Relaxed structures from a DFT study of the reaction MoCl5 → MoCl4* + Cl* (dissociative adsorption) on bare Ti(0001)

They can include metastable forms and reference structures, such as a clean host or a free molecule. Learned potentials proposed many of the starting structures, and made any amorphous part.

A slab (Ti64, net moment 0.6 μB), relaxed in r2SCAN+rVV10 with the first 32 atoms held:
64
Lattice="11.7103 0 0 -5.8552 10.1414 0 0 0 30" pbc="T T F"
Ti 0 1.69 6
Ti 2.928 1.69 6
Ti 5.855 1.69 6
Ti 8.783 1.69 6
Ti -1.464 4.226 6
Ti 1.464 4.226 6
Ti 4.391 4.226 6
Ti 7.319 4.226 6
Ti -2.928 6.761 6
Ti 0 6.761 6
Ti 2.928 6.761 6
Ti 5.855 6.761 6
Ti -4.391 9.296 6
Ti -1.464 9.296 6
Ti 1.464 9.296 6
Ti 4.391 9.296 6
Ti 1.464 0.845 8.313
Ti 4.391 0.845 8.313
Ti 7.319 0.845 8.313
Ti 10.246 0.845 8.313
Ti 0 3.381 8.313
Ti 2.928 3.381 8.313
Ti 5.855 3.381 8.313
Ti 8.783 3.381 8.313
Ti -1.464 5.916 8.313
Ti 1.464 5.916 8.313
Ti 4.391 5.916 8.313
Ti 7.319 5.916 8.313
Ti -2.928 8.451 8.313
Ti 0 8.451 8.313
Ti 2.928 8.451 8.313
Ti 5.855 8.451 8.313
Ti 0 1.691 10.772
Ti 2.926 1.691 10.771
Ti 5.856 1.691 10.774
Ti 8.782 1.69 10.774
Ti -1.464 4.226 10.773
Ti 1.465 4.226 10.773
Ti 4.393 4.227 10.773
Ti 7.319 4.225 10.772
Ti -2.926 6.763 10.773
Ti 0.001 6.759 10.771
Ti 2.928 6.762 10.772
Ti 5.853 6.763 10.772
Ti -4.389 9.294 10.773
Ti -1.465 9.295 10.773
Ti 1.463 9.297 10.773
Ti 4.392 9.297 10.773
Ti 1.464 0.844 12.972
Ti 4.39 0.844 12.972
Ti 7.318 0.845 12.974
Ti 10.246 0.846 12.974
Ti 0.002 3.381 12.973
Ti 2.928 3.38 12.973
Ti 5.857 3.381 12.974
Ti 8.781 3.381 12.972
Ti -1.463 5.918 12.973
Ti 1.463 5.918 12.973
Ti 4.391 5.917 12.973
Ti 7.318 5.917 12.971
Ti -0.002 8.449 12.971
Ti -2.927 8.45 12.977
Ti 2.931 8.451 12.973
Ti 5.855 8.451 12.973

A slab (Cl5MoTi64, net moment 7 μB), relaxed in r2SCAN+rVV10 with the first 32 atoms held:
70
Lattice="11.7103 0 0 -5.8552 10.1414 0 0 0 30" pbc="T T F"
Ti 0 1.69 6
Ti 2.928 1.69 6
Ti 5.855 1.69 6
Ti 8.783 1.69 6
Ti -1.464 4.226 6
Ti 1.464 4.226 6
Ti 4.391 4.226 6
Ti 7.319 4.226 6
Ti -2.928 6.761 6
Ti 0 6.761 6
Ti 2.928 6.761 6
Ti 5.855 6.761 6
Ti -4.391 9.296 6
Ti -1.464 9.296 6
Ti 1.464 9.296 6
Ti 4.391 9.296 6
Ti 1.464 0.845 8.313
Ti 4.391 0.845 8.313
Ti 7.319 0.845 8.313
Ti 10.246 0.845 8.313
Ti 0 3.381 8.313
Ti 2.928 3.381 8.313
Ti 5.855 3.381 8.313
Ti 8.783 3.381 8.313
Ti -1.464 5.916 8.313
Ti 1.464 5.916 8.313
Ti 4.391 5.916 8.313
Ti 7.319 5.916 8.313
Ti -2.928 8.451 8.313
Ti 0 8.451 8.313
Ti 2.928 8.451 8.313
Ti 5.855 8.451 8.313
Ti 2.887 1.671 10.716
Ti 1.427 4.201 10.716
Ti 4.341 4.196 10.698
Ti -1.45 4.268 10.724
Ti -2.935 6.756 10.731
Ti -4.348 9.287 10.724
Ti -0.077 1.646 10.829
Ti 5.83 1.737 10.752
Ti 8.803 1.695 10.762
Ti 7.303 4.249 10.754
Ti 2.955 6.716 10.751
Ti 5.867 6.735 10.754
Ti 0.042 6.849 10.834
Ti -1.368 9.288 10.834
Ti 1.467 9.299 10.75
Ti 4.406 9.312 10.762
Ti 1.44 0.815 12.927
Ti -0.037 3.376 12.926
Ti 2.89 3.359 12.898
Ti 8.79 3.423 12.933
Ti 5.809 3.489 12.911
Ti 4.462 5.822 12.911
Ti -1.468 5.942 12.919
Ti -2.908 8.435 12.92
Ti 5.895 8.437 12.933
Ti 4.306 0.911 12.957
Ti 7.206 0.918 12.989
Ti 1.478 5.81 12.958
Ti 7.367 5.944 12.977
Ti 2.934 8.318 12.989
Ti 10.056 0.736 13.131
Ti 0.057 8.485 13.207
Cl 5.613 0.18 14.943
Cl 8.698 1.939 14.937
Cl 1.499 7.307 14.943
Cl 4.564 9.099 14.937
Mo 2.168 9.704 14.986
Cl 2.186 9.713 17.387

A slab (Cl5MoTi64, net moment 7.3 μB), relaxed in r2SCAN+rVV10 with the first 32 atoms held:
70
Lattice="11.7103 0 0 -5.8552 10.1414 0 0 0 30" pbc="T T F"
Ti 0 1.69 6
Ti 2.928 1.69 6
Ti 5.855 1.69 6
Ti 8.783 1.69 6
Ti -1.464 4.226 6
Ti 1.464 4.226 6
Ti 4.391 4.226 6
Ti 7.319 4.226 6
Ti -2.928 6.761 6
Ti 0 6.761 6
Ti 2.928 6.761 6
Ti 5.855 6.761 6
Ti -4.391 9.296 6
Ti -1.464 9.296 6
Ti 1.464 9.296 6
Ti 4.391 9.296 6
Ti 1.464 0.845 8.313
Ti 4.391 0.845 8.313
Ti 7.319 0.845 8.313
Ti 10.246 0.845 8.313
Ti 0 3.381 8.313
Ti 2.928 3.381 8.313
Ti 5.855 3.381 8.313
Ti 8.783 3.381 8.313
Ti -1.464 5.916 8.313
Ti 1.464 5.916 8.313
Ti 4.391 5.916 8.313
Ti 7.319 5.916 8.313
Ti -2.928 8.451 8.313
Ti 0 8.451 8.313
Ti 2.928 8.451 8.313
Ti 5.855 8.451 8.313
Ti 5.852 1.544 10.6
Ti 4.258 4.293 10.588
Ti 7.517 4.335 10.588
Ti -0.045 1.678 10.701
Ti 2.9 6.791 10.734
Ti -4.447 9.253 10.73
Ti 1.487 9.274 10.735
Ti 8.711 1.718 10.81
Ti 3.037 1.755 10.792
Ti 1.509 4.127 10.8
Ti -1.434 4.199 10.823
Ti -0.055 6.724 10.776
Ti 5.849 6.68 10.795
Ti -2.917 6.804 10.81
Ti 4.367 9.258 10.802
Ti -1.532 9.392 10.796
Ti 5.935 3.437 12.42
Ti 1.499 0.869 12.803
Ti 0.043 3.31 12.938
Ti 1.429 5.872 12.918
Ti -0.05 8.446 12.902
Ti -2.956 8.523 12.938
Ti 7.205 0.814 12.98
Ti 10.28 0.825 12.993
Ti 4.301 5.843 12.953
Ti 2.85 8.411 13.012
Ti 8.739 3.294 13.102
Ti -1.512 5.88 13.063
Ti 7.255 5.927 13.063
Ti 5.847 8.422 13.05
Ti 4.477 0.988 13.175
Ti 3.097 3.398 13.172
Mo 6.299 3.692 14.598
Cl 4.321 9.299 14.848
Cl 8.572 4.959 14.939
Cl 5.54 6.08 15.033
Cl 7.891 1.798 15.099
Cl 4.136 2.409 15.251

A slab (Cl5MoTi64, net moment 7.5 μB), relaxed in r2SCAN+rVV10 with the first 32 atoms held:
70
Lattice="11.7103 0 0 -5.8552 10.1414 0 0 0 30" pbc="T T F"
Ti 0 1.69 6
Ti 2.928 1.69 6
Ti 5.855 1.69 6
Ti 8.783 1.69 6
Ti -1.464 4.226 6
Ti 1.464 4.226 6
Ti 4.391 4.226 6
Ti 7.319 4.226 6
Ti -2.928 6.761 6
Ti 0 6.761 6
Ti 2.928 6.761 6
Ti 5.855 6.761 6
Ti -4.391 9.296 6
Ti -1.464 9.296 6
Ti 1.464 9.296 6
Ti 4.391 9.296 6
Ti 1.464 0.845 8.313
Ti 4.391 0.845 8.313
Ti 7.319 0.845 8.313
Ti 10.246 0.845 8.313
Ti 0 3.381 8.313
Ti 2.928 3.381 8.313
Ti 5.855 3.381 8.313
Ti 8.783 3.381 8.313
Ti -1.464 5.916 8.313
Ti 1.464 5.916 8.313
Ti 4.391 5.916 8.313
Ti 7.319 5.916 8.313
Ti -2.928 8.451 8.313
Ti 0 8.451 8.313
Ti 2.928 8.451 8.313
Ti 5.855 8.451 8.313
Ti 7.428 4.29 10.62
Ti 5.854 1.576 10.676
Ti -0.03 1.687 10.733
Ti 1.464 4.186 10.746
Ti 4.289 4.285 10.677
Ti -0.01 6.757 10.731
Ti -4.408 9.275 10.732
Ti -1.498 9.32 10.747
Ti 3.004 1.737 10.793
Ti 8.727 1.734 10.799
Ti -1.448 4.206 10.808
Ti 5.863 6.693 10.801
Ti -2.938 6.788 10.808
Ti 2.951 6.8 10.762
Ti 1.507 9.3 10.762
Ti 4.406 9.307 10.816
Ti 5.849 3.38 12.631
Ti 1.455 0.842 12.863
Ti 0.038 3.346 12.936
Ti 1.465 5.911 12.898
Ti -2.939 8.502 12.937
Ti -0.006 8.457 12.9
Ti 4.403 0.82 13.017
Ti 7.27 0.842 13.022
Ti 10.217 0.906 13.049
Ti 2.908 3.407 13.018
Ti -1.42 5.945 12.99
Ti 4.363 5.879 13.024
Ti 2.909 8.443 13.019
Ti 5.893 8.404 13.045
Ti 8.712 3.422 13.054
Ti 7.317 5.84 13.058
Cl 4.529 2.619 14.829
Mo 6.743 3.89 14.788
Cl -2.813 5.136 14.948
Cl 4.416 9.31 14.857
Cl 8.204 1.859 15.08
Cl 5.708 6.166 15.085

A slab (Cl5MoTi64, net moment 7.7 μB), relaxed in r2SCAN+rVV10 with the first 32 atoms held:
70
Lattice="11.7103 0 0 -5.8552 10.1414 0 0 0 30" pbc="T T F"
Ti 0 1.69 6
Ti 2.928 1.69 6
Ti 5.855 1.69 6
Ti 8.783 1.69 6
Ti -1.464 4.226 6
Ti 1.464 4.226 6
Ti 4.391 4.226 6
Ti 7.319 4.226 6
Ti -2.928 6.761 6
Ti 0 6.761 6
Ti 2.928 6.761 6
Ti 5.855 6.761 6
Ti -4.391 9.296 6
Ti -1.464 9.296 6
Ti 1.464 9.296 6
Ti 4.391 9.296 6
Ti 1.464 0.845 8.313
Ti 4.391 0.845 8.313
Ti 7.319 0.845 8.313
Ti 10.246 0.845 8.313
Ti 0 3.381 8.313
Ti 2.928 3.381 8.313
Ti 5.855 3.381 8.313
Ti 8.783 3.381 8.313
Ti -1.464 5.916 8.313
Ti 1.464 5.916 8.313
Ti 4.391 5.916 8.313
Ti 7.319 5.916 8.313
Ti -2.928 8.451 8.313
Ti 0 8.451 8.313
Ti 2.928 8.451 8.313
Ti 5.855 8.451 8.313
Ti 8.895 1.734 10.623
Ti 5.739 1.734 10.707
Ti 1.475 4.213 10.699
Ti -0.052 6.785 10.716
Ti 2.954 6.808 10.74
Ti 1.492 9.203 10.712
Ti -4.395 9.277 10.691
Ti -0.027 1.653 10.792
Ti 2.935 1.663 10.79
Ti 7.287 4.127 10.774
Ti 4.393 4.225 10.781
Ti -1.457 4.283 10.777
Ti -2.943 6.715 10.759
Ti 5.904 6.743 10.75
Ti 4.355 9.323 10.824
Ti -1.41 9.358 10.813
Ti 7.293 0.908 12.677
Ti 1.444 5.92 12.849
Ti 1.444 0.762 12.886
Ti 0.05 3.389 12.938
Ti 4.383 5.957 12.878
Ti -2.952 8.421 12.89
Ti 5.895 8.439 12.92
Ti 8.817 3.322 12.976
Ti 2.849 3.402 12.958
Ti 7.335 5.816 13.011
Ti -1.438 5.98 12.952
Ti 0.027 8.41 12.978
Ti 4.373 0.84 13.116
Ti 10.121 0.855 13.118
Ti 5.843 3.379 13.09
Ti 2.922 8.43 13.087
Mo 8.179 1.505 14.816
Cl 0.261 10.113 14.826
Cl 4.194 2.642 14.857
Cl -1.327 2.671 14.924
Cl 7.343 3.934 14.999
Cl 3.653 9.549 15.196

A slab (Cl5MoTi64, net moment 8.3 μB), relaxed in r2SCAN+rVV10 with the first 32 atoms held:
70
Lattice="11.7103 0 0 -5.8552 10.1414 0 0 0 30" pbc="T T F"
Ti 0 1.69 6
Ti 2.928 1.69 6
Ti 5.855 1.69 6
Ti 8.783 1.69 6
Ti -1.464 4.226 6
Ti 1.464 4.226 6
Ti 4.391 4.226 6
Ti 7.319 4.226 6
Ti -2.928 6.761 6
Ti 0 6.761 6
Ti 2.928 6.761 6
Ti 5.855 6.761 6
Ti -4.391 9.296 6
Ti -1.464 9.296 6
Ti 1.464 9.296 6
Ti 4.391 9.296 6
Ti 1.464 0.845 8.313
Ti 4.391 0.845 8.313
Ti 7.319 0.845 8.313
Ti 10.246 0.845 8.313
Ti 0 3.38 8.313
Ti 2.928 3.38 8.313
Ti 5.855 3.38 8.313
Ti 8.783 3.38 8.313
Ti -1.464 5.916 8.313
Ti 1.464 5.916 8.313
Ti 4.391 5.916 8.313
Ti 7.319 5.916 8.313
Ti -2.928 8.451 8.313
Ti 0 8.451 8.313
Ti 2.928 8.451 8.313
Ti 5.855 8.451 8.313
Ti 8.777 1.576 10.636
Ti 2.918 1.705 10.734
Ti 5.895 1.722 10.73
Ti 1.467 4.194 10.704
Ti -1.386 4.276 10.67
Ti 7.195 4.294 10.655
Ti -4.364 9.324 10.733
Ti -1.433 9.27 10.739
Ti -0.069 1.721 10.771
Ti 4.348 4.228 10.804
Ti -2.937 6.695 10.759
Ti -0.016 6.763 10.78
Ti 3.005 6.809 10.807
Ti 5.902 6.768 10.78
Ti 1.446 9.244 10.844
Ti 4.38 9.334 10.795
Ti 8.78 3.385 12.637
Ti 4.349 0.824 12.911
Ti 1.426 0.877 12.928
Ti 2.872 3.373 12.937
Ti 1.544 5.875 12.894
Ti -2.929 8.43 12.913
Ti 5.888 8.483 12.905
Ti 7.322 0.906 12.985
Ti 10.243 0.935 13.012
Ti 5.874 3.342 13.006
Ti 0.026 3.459 12.998
Ti -1.469 5.902 13.013
Ti 4.482 5.909 13.028
Ti 7.388 5.884 13.014
Ti -0.067 8.411 13.017
Ti 2.975 8.489 13.101
Mo 7.871 2.861 14.73
Cl 1.409 7.489 14.801
Cl 5.739 1.605 14.899
Cl -1.594 4.151 14.878
Cl 8.868 0.507 15.009
Cl 6.301 4.903 15
